Relaxed structures from a DFT study of gaseous MoSCl; name: chlorosulfidomolybdenum

They can include metastable forms and fragments. An ion may have rearranged or come apart. Learned potentials proposed many of the starting structures.

The neutral form of MoSCl (1 Cl, 1 Mo and 1 S atoms, quartet), relaxed in ωB97X-D3(BJ):
3
pbc="F F F"
Mo -0.065 -0.481 0.172
S 1.912 -0.044 0.655
Cl -1.847 0.524 -0.828

The cation of MoSCl (1 Cl, 1 Mo and 1 S atoms, charge +1, triplet), relaxed in ωB97X-D3(BJ):
3
pbc="F F F"
Mo 0.673 0.076 -0.409
S 0.382 1.083 1.321
Cl -1.055 -1.159 -0.913

The anion of MoSCl (1 Cl, 1 Mo and 1 S atoms, charge -1, quintet), relaxed in ωB97X-D3(BJ):
3
pbc="F F F"
Mo -0.048 -0.53 0.143
S 1.992 -0.011 0.705
Cl -1.944 0.541 -0.847
